Relaxed structures: P6/mmm MgB2(0001) on P-1 HfZrO4(001) [baddeleyite (001)]

10 cells of MgB2(0001) on 3 of HfZrO4(001), with [1-100] along [010]; the film is strained by +0.1% and −2.3% in the plane and +0.3% along its normal. The learned potential PET-MAD placed the film on the substrate, for up to three pairs of terminations. DFT then relaxed up to 6 Å on each side of the interface, with the rest of the substrate held and the rest of the film rigid, and the same atoms of each slab alone.

The interface (80 B, 24 Hf, 40 Mg, 96 O and 24 Zr atoms), relaxed in r2SCAN+rVV10:
264
Lattice="0.0125 5.1936 0 -15.3547 0 0 0 0 48" pbc="T T F"
O -12.544 3.72 7.155
O -7.426 3.72 7.155
O -2.307 3.72 7.155
O -10.248 1.075 7.498
O -5.13 1.075 7.498
O -0.012 1.075 7.498
Zr -13.785 5.01 8.052
Zr -8.667 5.01 8.052
Zr -3.549 5.01 8.052
Hf -11.415 2.479 8.333
Hf -6.297 2.479 8.333
Hf -1.179 2.479 8.333
O -14.998 3.677 8.814
O -9.879 3.677 8.814
O -4.761 3.677 8.814
O -12.993 1.356 9.221
O -7.875 1.356 9.221
O -2.757 1.356 9.221
O -12.605 3.999 9.726
O -7.486 3.999 9.726
O -2.368 3.999 9.726
O -10.665 1.725 10.262
O -5.547 1.725 10.262
O -0.429 1.725 10.262
Hf -14.089 2.856 10.637
Hf -8.971 2.856 10.637
Hf -3.852 2.856 10.637
Zr -11.848 0.26 11.018
Zr -6.73 0.26 11.018
Zr -1.611 0.26 11.018
O -15.288 4.308 11.382
O -10.169 4.308 11.382
O -5.051 4.308 11.382
O -13.437 1.36 11.978
O -8.318 1.36 11.978
O -3.2 1.36 11.978
O -12.961 3.861 12.288
O -7.843 3.861 12.288
O -2.725 3.861 12.288
O -11.138 0.894 12.974
O -6.02 0.894 12.974
O -0.902 0.894 12.974
Zr -14.516 4.999 13.249
Zr -9.398 4.999 13.249
Zr -4.28 4.999 13.249
Hf -12.307 2.41 13.677
Hf -7.189 2.41 13.677
Hf -2.07 2.41 13.677
O -10.579 3.48 13.954
O -5.461 3.48 13.954
O -0.343 3.48 13.954
O -13.871 1.296 14.657
O -8.753 1.296 14.657
O -3.635 1.296 14.657
O -13.376 3.943 14.873
O -8.257 3.943 14.873
O -3.139 3.943 14.873
O -11.549 1.758 15.577
O -6.431 1.758 15.577
O -1.313 1.758 15.577
Hf -14.94 2.828 15.854
Hf -9.822 2.828 15.854
Hf -4.704 2.828 15.854
Zr -12.73 0.239 16.282
Zr -7.612 0.239 16.282
Zr -2.494 0.239 16.282
O -10.99 4.344 16.557
O -5.872 4.344 16.557
O -0.754 4.344 16.557
O -14.31 1.368 17.269
O -9.192 1.368 17.269
O -4.074 1.368 17.269
O -13.799 3.859 17.485
O -8.681 3.859 17.485
O -3.563 3.859 17.485
O -12.001 0.883 18.198
O -6.882 0.883 18.198
O -1.764 0.883 18.198
Zr -10.261 4.988 18.473
Zr -5.142 4.988 18.473
Zr -0.024 4.988 18.473
Hf -13.169 2.399 18.901
Hf -8.051 2.399 18.901
Hf -2.933 2.399 18.901
O -11.442 3.469 19.178
O -6.324 3.469 19.178
O -1.205 3.469 19.178
O -14.734 1.284 19.881
O -9.616 1.284 19.881
O -4.497 1.284 19.881
O -14.238 3.932 20.097
O -9.12 3.932 20.097
O -4.002 3.932 20.097
O -12.412 1.747 20.801
O -7.294 1.747 20.801
O -2.175 1.747 20.801
Hf -10.684 2.817 21.078
Hf -5.566 2.817 21.078
Hf -0.448 2.817 21.078
Zr -13.593 0.228 21.506
Zr -8.475 0.228 21.506
Zr -3.357 0.228 21.506
O -11.853 4.333 21.781
O -6.735 4.333 21.781
O -1.616 4.333 21.781
O -4.92 1.348 22.487
O -15.161 1.365 22.509
O -10.044 1.374 22.483
O -9.561 3.869 22.721
O -4.392 3.871 22.728
O -14.671 3.867 22.756
O -12.807 0.915 23.339
O -2.55 0.939 23.37
O -7.821 0.754 23.461
Zr -11.106 4.985 23.729
Zr -6.058 4.978 23.744
Zr -0.902 4.958 23.73
Hf -14.005 2.354 24.112
Hf -8.888 2.403 24.072
Hf -3.751 2.41 24.093
O -6.989 3.199 24.099
O -12.324 3.518 24.456
O -2.065 3.55 24.612
O -10.385 1.227 25.098
O -0.203 1.203 25.149
O -5.276 1.327 25.058
O -15.057 3.785 25.447
O -9.921 3.893 25.395
O -4.712 3.914 25.382
O -13.044 1.513 25.8
O -2.871 1.578 25.924
O -8.133 1.942 25.965
Hf -6.44 2.897 26.149
O -7.123 4.769 26.064
Hf -11.508 2.685 26.285
Hf -1.229 2.63 26.429
Zr -14.223 0.072 26.637
Zr -4.225 0.292 26.647
Zr -8.953 0.171 26.653
O -12.435 4.322 27.027
O -2.448 4.325 27.412
O -5.445 1.783 27.591
O -14.754 1.93 27.573
O -10.033 1.881 27.623
B -1.414 5.032 28.307
B -3.387 3.809 28.522
B -11.06 1.287 28.595
B -9.064 2.409 28.605
B -12.382 4.027 28.573
B -13.874 1.413 28.746
B -1.677 1.454 28.741
B -6.347 2.306 28.734
B -0.242 2.372 28.737
B -0.08 4.107 28.748
B -4.632 1.337 28.815
B -3.166 2.188 28.843
B -12.383 2.275 28.791
B -10.755 4.847 28.835
B -7.778 1.356 28.883
B -6.244 4.008 28.874
B -9.29 4.062 28.864
B -4.734 4.78 28.867
B -7.751 4.882 28.938
B -13.988 4.919 28.989
Mg -12.383 0.545 30.522
Mg -1.645 3.147 30.545
Mg -13.93 3.175 30.508
Mg -10.855 3.153 30.512
Mg -9.302 0.55 30.591
Mg -6.25 0.546 30.57
Mg -3.183 0.535 30.573
Mg -0.129 0.569 30.566
Mg -4.72 3.135 30.592
Mg -7.8 3.152 30.605
B -13.928 1.428 32.304
B -10.845 1.427 32.303
B -7.769 1.436 32.331
B -4.722 1.433 32.327
B -1.663 1.436 32.304
B -12.409 2.27 32.27
B -9.354 2.292 32.312
B -6.268 2.289 32.321
B -3.169 2.28 32.318
B -0.096 2.279 32.304
B -12.379 4.028 32.293
B -9.296 4.025 32.339
B -6.248 4.035 32.334
B -3.189 4.035 32.301
B -0.111 4.024 32.307
B -13.92 4.868 32.307
B -10.88 4.882 32.307
B -7.801 4.886 32.349
B -4.709 4.887 32.327
B -1.628 4.872 32.284
Mg -12.398 0.558 34.085
Mg -9.327 0.558 34.085
Mg -6.256 0.558 34.085
Mg -3.185 0.558 34.085
Mg -0.115 0.558 34.085
Mg -13.928 3.155 34.085
Mg -10.857 3.155 34.085
Mg -7.786 3.155 34.085
Mg -4.715 3.155 34.085
Mg -1.644 3.155 34.085
B -13.932 1.425 35.836
B -10.861 1.425 35.836
B -7.79 1.425 35.836
B -4.719 1.425 35.836
B -1.648 1.425 35.836
B -12.394 2.288 35.836
B -9.323 2.288 35.836
B -6.252 2.288 35.836
B -3.181 2.288 35.836
B -0.11 2.288 35.836
B -12.39 4.021 35.836
B -9.319 4.021 35.836
B -6.248 4.021 35.836
B -3.177 4.021 35.836
B -0.106 4.021 35.836
B -13.923 4.884 35.836
B -10.853 4.884 35.836
B -7.782 4.884 35.836
B -4.711 4.884 35.836
B -1.64 4.884 35.836
Mg -12.398 0.56 37.531
Mg -9.327 0.56 37.531
Mg -6.256 0.56 37.531
Mg -3.185 0.56 37.531
Mg -0.114 0.56 37.531
Mg -13.927 3.157 37.531
Mg -10.857 3.157 37.531
Mg -7.785 3.157 37.531
Mg -4.715 3.157 37.531
Mg -1.644 3.157 37.531
B -13.93 1.425 39.271
B -10.859 1.425 39.271
B -7.788 1.425 39.271
B -4.717 1.425 39.271
B -1.646 1.425 39.271
B -12.394 2.288 39.272
B -9.323 2.288 39.272
B -6.252 2.288 39.272
B -3.181 2.288 39.272
B -0.11 2.288 39.272
B -12.388 4.022 39.271
B -9.317 4.022 39.271
B -6.246 4.022 39.271
B -3.175 4.022 39.271
B -0.104 4.022 39.271
B -13.923 4.885 39.272
B -10.852 4.885 39.272
B -7.781 4.885 39.272
B -4.71 4.885 39.272
B -1.639 4.885 39.272
Mg -12.397 0.559 40.945
Mg -9.326 0.559 40.945
Mg -6.255 0.559 40.945
Mg -3.184 0.559 40.945
Mg -0.113 0.559 40.945
Mg -13.926 3.156 40.945
Mg -10.855 3.156 40.945
Mg -7.785 3.156 40.945
Mg -4.714 3.156 40.945
Mg -1.643 3.156 40.945

The strained slab of P6/mmm MgB2(0001) alone (80 B and 40 Mg atoms), relaxed in r2SCAN+rVV10:
120
Lattice="0.0125 5.1936 0 -15.3547 0 0 0 0 25.6" pbc="T T F"
B -11.294 1.242 6.659
B -8.894 2.54 6.658
B -7.729 1.422 6.797
B -12.46 2.36 6.797
B -9.334 4.094 6.782
B -10.842 4.882 6.782
B -13.957 1.435 6.864
B -4.696 1.473 6.862
B -1.667 1.451 6.866
B -6.231 2.347 6.864
B -3.166 2.33 6.865
B -0.138 2.308 6.863
B -0.12 4.048 6.891
B -12.431 4.085 6.852
B -6.206 4.074 6.908
B -3.184 4.074 6.87
B -13.97 4.901 6.907
B -7.744 4.891 6.852
B -4.701 4.927 6.891
B -1.637 4.901 6.87
Mg -9.34 0.621 8.483
Mg -10.848 3.161 8.483
Mg -12.442 0.57 8.644
Mg -6.255 0.606 8.569
Mg -3.185 0.597 8.582
Mg -0.126 0.587 8.584
Mg -13.933 3.176 8.569
Mg -7.746 3.211 8.644
Mg -4.708 3.195 8.584
Mg -1.648 3.185 8.582
B -10.857 1.489 10.32
B -9.331 2.293 10.319
B -9.323 4.094 10.335
B -10.852 4.882 10.335
B -13.935 1.484 10.365
B -7.791 1.49 10.351
B -4.72 1.492 10.363
B -1.652 1.487 10.362
B -12.397 2.291 10.351
B -6.253 2.297 10.365
B -3.181 2.295 10.362
B -0.113 2.29 10.363
B -12.387 4.072 10.356
B -6.247 4.094 10.368
B -3.179 4.087 10.36
B -0.11 4.079 10.363
B -13.929 4.881 10.368
B -7.788 4.904 10.356
B -4.711 4.897 10.363
B -1.642 4.888 10.36
Mg -12.4 0.593 12.128
Mg -9.329 0.593 12.128
Mg -6.258 0.593 12.128
Mg -3.187 0.593 12.128
Mg -0.117 0.593 12.128
Mg -13.93 3.189 12.128
Mg -10.859 3.189 12.128
Mg -7.788 3.189 12.128
Mg -4.717 3.189 12.128
Mg -1.646 3.189 12.128
B -13.934 1.459 13.879
B -10.863 1.459 13.879
B -7.792 1.459 13.879
B -4.721 1.459 13.879
B -1.65 1.459 13.879
B -12.396 2.322 13.879
B -9.325 2.322 13.879
B -6.254 2.322 13.879
B -3.183 2.322 13.879
B -0.113 2.322 13.879
B -12.392 4.056 13.879
B -9.321 4.056 13.879
B -6.25 4.056 13.879
B -3.179 4.056 13.879
B -0.108 4.056 13.879
B -13.925 4.919 13.879
B -10.855 4.919 13.879
B -7.784 4.919 13.879
B -4.713 4.919 13.879
B -1.642 4.919 13.879
Mg -12.4 0.595 15.574
Mg -9.329 0.595 15.574
Mg -6.258 0.595 15.574
Mg -3.187 0.595 15.574
Mg -0.116 0.595 15.574
Mg -13.929 3.192 15.574
Mg -10.858 3.192 15.574
Mg -7.787 3.192 15.574
Mg -4.717 3.192 15.574
Mg -1.646 3.192 15.574
B -13.932 1.46 17.314
B -10.861 1.46 17.314
B -7.79 1.46 17.314
B -4.719 1.46 17.314
B -1.648 1.46 17.314
B -12.396 2.323 17.315
B -9.325 2.323 17.315
B -6.254 2.323 17.315
B -3.183 2.323 17.315
B -0.112 2.323 17.315
B -12.39 4.056 17.314
B -9.319 4.056 17.314
B -6.248 4.056 17.314
B -3.177 4.056 17.314
B -0.106 4.056 17.314
B -13.925 4.92 17.315
B -10.854 4.92 17.315
B -7.783 4.92 17.315
B -4.712 4.92 17.315
B -1.641 4.92 17.315
Mg -12.399 0.594 18.988
Mg -9.328 0.594 18.988
Mg -6.257 0.594 18.988
Mg -3.186 0.594 18.988
Mg -0.115 0.594 18.988
Mg -13.928 3.191 18.988
Mg -10.857 3.191 18.988
Mg -7.787 3.191 18.988
Mg -4.716 3.191 18.988
Mg -1.645 3.191 18.988

The interface (80 B, 24 Hf, 40 Mg, 96 O and 24 Zr atoms), relaxed in r2SCAN+rVV10:
264
Lattice="0.0125 5.1936 0 -15.3547 0 0 0 0 48" pbc="T T F"
O -12.116 4.133 7.161
O -6.997 4.133 7.161
O -1.879 4.133 7.161
O -14.886 1.612 7.482
O -9.768 1.612 7.482
O -4.649 1.612 7.482
Hf -13.349 2.866 8.085
Hf -8.231 2.866 8.085
Hf -3.113 2.866 8.085
Zr -10.976 0.219 8.29
Zr -5.858 0.219 8.29
Zr -0.739 0.219 8.29
O -14.586 4.178 8.825
O -9.467 4.178 8.825
O -4.349 4.178 8.825
O -12.551 1.336 9.221
O -7.433 1.336 9.221
O -2.315 1.336 9.221
O -12.198 3.843 9.744
O -7.08 3.843 9.744
O -1.962 3.843 9.744
O -10.244 0.973 10.261
O -5.126 0.973 10.261
O -0.008 0.973 10.261
Zr -13.68 5.004 10.654
Zr -8.561 5.004 10.654
Zr -3.443 5.004 10.654
Hf -11.423 2.415 11.037
Hf -6.305 2.415 11.037
Hf -1.187 2.415 11.037
O -14.878 3.546 11.401
O -9.76 3.546 11.401
O -4.642 3.546 11.401
O -12.999 1.329 11.988
O -7.881 1.329 11.988
O -2.763 1.329 11.988
O -12.538 3.974 12.304
O -7.42 3.974 12.304
O -2.302 3.974 12.304
O -10.687 1.769 12.976
O -5.569 1.769 12.976
O -0.45 1.769 12.976
Hf -14.078 2.839 13.253
Hf -8.959 2.839 13.253
Hf -3.841 2.839 13.253
Zr -11.868 0.25 13.681
Zr -6.75 0.25 13.681
Zr -1.632 0.25 13.681
O -15.246 4.355 13.956
O -10.128 4.355 13.956
O -5.01 4.355 13.956
O -13.448 1.379 14.668
O -8.329 1.379 14.668
O -3.211 1.379 14.668
O -12.937 3.871 14.884
O -7.819 3.871 14.884
O -2.7 3.871 14.884
O -11.138 0.894 15.596
O -6.02 0.894 15.596
O -0.902 0.894 15.596
Zr -14.516 4.999 15.871
Zr -9.398 4.999 15.871
Zr -4.28 4.999 15.871
Hf -12.307 2.41 16.299
Hf -7.189 2.41 16.299
Hf -2.07 2.41 16.299
O -10.579 3.48 16.577
O -5.461 3.48 16.577
O -0.343 3.48 16.577
O -13.871 1.296 17.28
O -8.753 1.296 17.28
O -3.635 1.296 17.28
O -13.376 3.943 17.496
O -8.257 3.943 17.496
O -3.139 3.943 17.496
O -11.549 1.758 18.2
O -6.431 1.758 18.2
O -1.313 1.758 18.2
Hf -14.94 2.828 18.477
Hf -9.822 2.828 18.477
Hf -4.704 2.828 18.477
Zr -12.73 0.239 18.905
Zr -7.612 0.239 18.905
Zr -2.494 0.239 18.905
O -10.99 4.344 19.18
O -5.872 4.344 19.18
O -0.754 4.344 19.18
O -14.31 1.368 19.892
O -9.192 1.368 19.892
O -4.074 1.368 19.892
O -13.799 3.859 20.108
O -8.681 3.859 20.108
O -3.563 3.859 20.108
O -12.001 0.883 20.82
O -6.882 0.883 20.82
O -1.764 0.883 20.82
Zr -10.261 4.988 21.095
Zr -5.142 4.988 21.095
Zr -0.024 4.988 21.095
Hf -13.169 2.399 21.523
Hf -8.051 2.399 21.523
Hf -2.933 2.399 21.523
O -11.442 3.469 21.8
O -6.324 3.469 21.8
O -1.205 3.469 21.8
O -14.72 1.29 22.504
O -9.6 1.27 22.521
O -4.487 1.261 22.497
O -14.204 3.912 22.743
O -4.018 3.916 22.733
O -9.127 3.918 22.765
O -7.238 1.71 23.35
O -12.34 1.681 23.379
O -2.25 1.868 23.463
Hf -10.701 2.835 23.728
Hf -5.551 2.811 23.731
Hf -0.506 2.82 23.75
Zr -13.543 0.201 24.099
Zr -3.318 0.207 24.07
Zr -8.431 0.255 24.114
O -1.397 4.609 24.101
O -6.736 4.281 24.462
O -11.84 4.243 24.614
O -15.069 1.307 25.081
O -4.823 1.406 25.115
O -9.994 1.432 25.16
O -14.498 3.864 25.409
O -4.346 3.889 25.415
O -9.474 3.998 25.461
O -7.483 1.112 25.816
O -12.673 1.044 25.945
O -2.581 0.68 25.97
O -1.596 3.029 26.046
Zr -0.882 4.896 26.185
Zr -5.939 5.109 26.327
Zr -11.012 5.167 26.456
Hf -3.401 2.44 26.635
Hf -8.673 2.521 26.639
Hf -14.017 2.312 26.651
O -6.928 3.475 27.033
O -12.267 3.441 27.421
O -9.194 0.694 27.588
O -15.209 0.828 27.61
O -4.444 0.766 27.637
B -11.221 2.763 28.321
B -13.166 3.977 28.546
B -3.489 0.206 28.612
B -5.478 1.334 28.608
B -6.816 3.782 28.571
B -0.766 0.304 28.742
B -8.293 1.204 28.75
B -9.869 3.692 28.733
B -10.021 0.239 28.753
B -6.805 0.343 28.79
B -11.459 1.151 28.771
B -14.393 1.273 28.827
B -5.194 2.971 28.832
B -3.72 3.745 28.845
B -12.939 0.404 28.863
B -2.194 1.251 28.883
B -2.183 2.92 28.92
B -14.518 3.014 28.881
B -0.667 3.79 28.873
B -8.424 2.886 28.99
Mg -6.8 2.068 30.523
Mg -8.347 4.631 30.506
Mg -5.271 4.658 30.514
Mg -9.904 2.037 30.571
Mg -12.956 2.072 30.581
Mg -3.723 2.066 30.586
Mg -0.669 2.063 30.573
Mg -11.417 4.649 30.552
Mg -2.219 4.649 30.601
Mg -14.494 4.664 30.597
B -12.944 0.319 32.319
B -9.868 0.324 32.309
B -6.829 0.339 32.272
B -3.774 0.322 32.311
B -0.688 0.317 32.329
B -14.503 1.178 32.334
B -11.446 1.176 32.315
B -8.359 1.183 32.309
B -5.27 1.182 32.309
B -2.194 1.174 32.325
B -14.485 2.91 32.33
B -11.399 2.921 32.29
B -8.339 2.933 32.303
B -5.298 2.927 32.303
B -2.224 2.917 32.35
B -12.971 3.773 32.313
B -9.897 3.782 32.306
B -6.808 3.781 32.295
B -3.722 3.776 32.339
B -0.669 3.768 32.331
Mg -12.957 2.051 34.087
Mg -9.886 2.051 34.087
Mg -6.815 2.051 34.087
Mg -3.744 2.051 34.087
Mg -0.673 2.051 34.087
Mg -14.486 4.648 34.087
Mg -11.415 4.648 34.087
Mg -8.344 4.648 34.087
Mg -5.273 4.648 34.087
Mg -2.202 4.648 34.087
B -12.961 0.321 35.838
B -9.89 0.321 35.838
B -6.819 0.321 35.838
B -3.748 0.321 35.838
B -0.677 0.321 35.838
B -14.495 1.184 35.839
B -11.424 1.184 35.839
B -8.353 1.184 35.839
B -5.282 1.184 35.839
B -2.211 1.184 35.839
B -14.49 2.918 35.838
B -11.419 2.918 35.838
B -8.348 2.918 35.838
B -5.277 2.918 35.838
B -2.207 2.918 35.838
B -12.953 3.781 35.839
B -9.882 3.781 35.839
B -6.811 3.781 35.839
B -3.74 3.781 35.839
B -0.669 3.781 35.839
Mg -12.957 2.053 37.533
Mg -9.886 2.053 37.533
Mg -6.815 2.053 37.533
Mg -3.744 2.053 37.533
Mg -0.673 2.053 37.533
Mg -14.486 4.65 37.533
Mg -11.415 4.65 37.533
Mg -8.344 4.65 37.533
Mg -5.273 4.65 37.533
Mg -2.202 4.65 37.533
B -12.959 0.321 39.273
B -9.888 0.321 39.273
B -6.817 0.321 39.273
B -3.746 0.321 39.273
B -0.675 0.321 39.273
B -14.494 1.184 39.274
B -11.423 1.184 39.274
B -8.352 1.184 39.274
B -5.281 1.184 39.274
B -2.21 1.184 39.274
B -14.488 2.918 39.273
B -11.418 2.918 39.273
B -8.347 2.918 39.273
B -5.276 2.918 39.273
B -2.205 2.918 39.273
B -12.952 3.781 39.274
B -9.882 3.781 39.274
B -6.811 3.781 39.274
B -3.74 3.781 39.274
B -0.669 3.781 39.274
Mg -12.956 2.052 40.947
Mg -9.885 2.052 40.947
Mg -6.814 2.052 40.947
Mg -3.743 2.052 40.947
Mg -0.672 2.052 40.947
Mg -14.485 4.649 40.947
Mg -11.414 4.649 40.947
Mg -8.343 4.649 40.947
Mg -5.272 4.649 40.947
Mg -2.201 4.649 40.947

The interface (80 B, 24 Hf, 40 Mg, 96 O and 24 Zr atoms), relaxed in r2SCAN+rVV10:
264
Lattice="0.0125 5.1936 0 -15.3547 0 0 0 0 48" pbc="T T F"
O -12.544 3.72 6.901
O -7.426 3.72 6.901
O -2.307 3.72 6.901
O -10.248 1.075 7.243
O -5.13 1.075 7.243
O -0.012 1.075 7.243
Zr -13.785 5.01 7.797
Zr -8.667 5.01 7.797
Zr -3.549 5.01 7.797
Hf -11.415 2.479 8.078
Hf -6.297 2.479 8.078
Hf -1.179 2.479 8.078
O -14.998 3.677 8.559
O -9.879 3.677 8.559
O -4.761 3.677 8.559
O -12.993 1.356 8.966
O -7.875 1.356 8.966
O -2.757 1.356 8.966
O -12.605 3.999 9.471
O -7.486 3.999 9.471
O -2.368 3.999 9.471
O -10.665 1.725 10.007
O -5.547 1.725 10.007
O -0.429 1.725 10.007
Hf -14.089 2.856 10.382
Hf -8.971 2.856 10.382
Hf -3.852 2.856 10.382
Zr -11.848 0.26 10.764
Zr -6.73 0.26 10.764
Zr -1.611 0.26 10.764
O -15.288 4.308 11.127
O -10.169 4.308 11.127
O -5.051 4.308 11.127
O -13.437 1.36 11.723
O -8.318 1.36 11.723
O -3.2 1.36 11.723
O -12.961 3.861 12.033
O -7.843 3.861 12.033
O -2.725 3.861 12.033
O -11.138 0.894 12.719
O -6.02 0.894 12.719
O -0.902 0.894 12.719
Zr -14.516 4.999 12.994
Zr -9.398 4.999 12.994
Zr -4.28 4.999 12.994
Hf -12.307 2.41 13.422
Hf -7.189 2.41 13.422
Hf -2.07 2.41 13.422
O -10.579 3.48 13.699
O -5.461 3.48 13.699
O -0.343 3.48 13.699
O -13.871 1.296 14.402
O -8.753 1.296 14.402
O -3.635 1.296 14.402
O -13.376 3.943 14.618
O -8.257 3.943 14.618
O -3.139 3.943 14.618
O -11.549 1.758 15.322
O -6.431 1.758 15.322
O -1.313 1.758 15.322
Hf -14.94 2.828 15.599
Hf -9.822 2.828 15.599
Hf -4.704 2.828 15.599
Zr -12.73 0.239 16.027
Zr -7.612 0.239 16.027
Zr -2.494 0.239 16.027
O -10.99 4.344 16.302
O -5.872 4.344 16.302
O -0.754 4.344 16.302
O -14.31 1.368 17.014
O -9.192 1.368 17.014
O -4.074 1.368 17.014
O -13.799 3.859 17.23
O -8.681 3.859 17.23
O -3.563 3.859 17.23
O -12.001 0.883 17.943
O -6.882 0.883 17.943
O -1.764 0.883 17.943
Zr -10.261 4.988 18.218
Zr -5.142 4.988 18.218
Zr -0.024 4.988 18.218
Hf -13.169 2.399 18.646
Hf -8.051 2.399 18.646
Hf -2.933 2.399 18.646
O -11.442 3.469 18.923
O -6.324 3.469 18.923
O -1.205 3.469 18.923
O -14.734 1.284 19.626
O -9.616 1.284 19.626
O -4.497 1.284 19.626
O -14.238 3.932 19.842
O -9.12 3.932 19.842
O -4.002 3.932 19.842
O -12.412 1.747 20.546
O -7.294 1.747 20.546
O -2.175 1.747 20.546
Hf -10.684 2.817 20.823
Hf -5.566 2.817 20.823
Hf -0.448 2.817 20.823
Zr -13.593 0.228 21.251
Zr -8.475 0.228 21.251
Zr -3.357 0.228 21.251
O -11.853 4.333 21.526
O -6.735 4.333 21.526
O -1.616 4.333 21.526
O -15.16 1.351 22.207
O -10.038 1.353 22.216
O -4.93 1.357 22.252
O -9.544 3.849 22.475
O -14.684 3.851 22.487
O -4.431 3.855 22.519
O -12.837 0.89 23.13
O -7.7 0.929 23.127
O -2.588 0.925 23.135
Zr -11.13 4.962 23.442
Zr -6.017 4.985 23.48
Zr -0.9 4.962 23.469
Hf -14.039 2.352 23.841
Hf -3.805 2.35 23.91
Hf -8.919 2.371 23.857
O -12.35 3.496 24.143
O -7.26 3.552 24.212
O -2.148 3.572 24.305
O -10.456 1.242 24.765
O -0.205 1.236 24.76
O -5.298 1.195 24.909
O -9.98 3.868 25.138
O -15.056 3.842 25.184
O -4.89 3.803 25.199
O -13.213 1.628 25.721
O -8.047 1.582 25.733
O -2.905 1.598 25.749
Hf -11.575 2.735 26.004
Hf -1.182 2.675 26.116
Hf -6.527 2.801 26.116
Zr -3.794 5.145 26.304
Zr -9.292 0.181 26.43
Zr -14.26 0.1 26.501
O -7.658 4.179 27.049
O -12.394 4.257 26.98
O -2.434 3.946 27.134
O -0.535 1.217 27.311
O -10.473 1.744 27.325
O -5.806 2.228 27.894
Mg -11.872 4.01 29.019
Mg -4.316 1.313 29.108
Mg -5.682 3.89 29.134
Mg -8.767 4 29.09
Mg -2.645 3.973 29.138
Mg -10.264 1.288 29.191
Mg -7.189 1.347 29.184
Mg -1.024 1.304 29.201
Mg -14.873 3.925 29.204
Mg -13.407 1.331 29.276
B -2.635 2.212 30.733
B -11.83 0.449 30.811
B -8.771 0.455 30.845
B -5.71 0.454 30.831
B -2.648 0.455 30.766
B -11.818 2.235 30.771
B -8.762 2.228 30.778
B -1.102 3.048 30.78
B -13.365 3.068 30.832
B -10.305 3.064 30.782
B -7.232 3.057 30.795
B -4.176 3.053 30.79
B -10.289 4.815 30.848
B -7.227 4.816 30.799
B -4.162 4.811 30.818
B -1.088 4.805 30.804
B -14.923 0.452 30.873
B -14.914 2.208 30.858
B -5.703 2.219 30.873
B -13.354 4.799 30.863
Mg -13.372 1.337 32.593
Mg -10.305 1.339 32.585
Mg -7.238 1.337 32.59
Mg -4.169 1.336 32.584
Mg -1.098 1.332 32.587
Mg -14.911 3.929 32.598
Mg -11.823 3.935 32.588
Mg -8.764 3.932 32.585
Mg -5.692 3.935 32.592
Mg -2.63 3.933 32.572
B -14.915 0.47 34.324
B -11.844 0.47 34.324
B -8.773 0.47 34.324
B -5.702 0.47 34.324
B -2.631 0.47 34.324
B -14.911 2.204 34.324
B -11.84 2.204 34.324
B -8.769 2.204 34.324
B -5.698 2.204 34.324
B -2.627 2.204 34.324
B -13.373 3.067 34.324
B -10.302 3.067 34.324
B -7.231 3.067 34.324
B -4.161 3.067 34.324
B -1.09 3.067 34.324
B -13.369 4.8 34.324
B -10.298 4.8 34.324
B -7.227 4.8 34.324
B -4.156 4.8 34.324
B -1.085 4.8 34.324
Mg -13.377 1.337 36.075
Mg -10.306 1.337 36.075
Mg -7.235 1.337 36.075
Mg -4.165 1.337 36.075
Mg -1.094 1.337 36.075
Mg -14.907 3.934 36.075
Mg -11.836 3.934 36.075
Mg -8.765 3.934 36.075
Mg -5.694 3.934 36.075
Mg -2.623 3.934 36.075
B -14.915 0.469 37.789
B -11.844 0.469 37.789
B -8.773 0.469 37.789
B -5.702 0.469 37.789
B -2.631 0.469 37.789
B -14.91 2.202 37.788
B -11.839 2.202 37.788
B -8.768 2.202 37.788
B -5.697 2.202 37.788
B -2.626 2.202 37.788
B -13.373 3.066 37.789
B -10.302 3.066 37.789
B -7.231 3.066 37.789
B -4.16 3.066 37.789
B -1.09 3.066 37.789
B -13.368 4.799 37.788
B -10.297 4.799 37.788
B -7.226 4.799 37.788
B -4.156 4.799 37.788
B -1.085 4.799 37.788
Mg -13.378 1.342 39.538
Mg -10.307 1.342 39.538
Mg -7.236 1.342 39.538
Mg -4.165 1.342 39.538
Mg -1.094 1.342 39.538
Mg -14.908 3.939 39.538
Mg -11.837 3.939 39.538
Mg -8.766 3.939 39.538
Mg -5.695 3.939 39.538
Mg -2.624 3.939 39.538
B -14.913 0.469 41.224
B -11.842 0.469 41.224
B -8.771 0.469 41.224
B -5.7 0.469 41.224
B -2.629 0.469 41.224
B -14.909 2.221 41.223
B -11.838 2.221 41.223
B -8.767 2.221 41.223
B -5.696 2.221 41.223
B -2.625 2.221 41.223
B -13.371 3.066 41.224
B -10.3 3.066 41.224
B -7.229 3.066 41.224
B -4.159 3.066 41.224
B -1.088 3.066 41.224
B -13.367 4.818 41.223
B -10.296 4.818 41.223
B -7.225 4.818 41.223
B -4.154 4.818 41.223
B -1.083 4.818 41.223
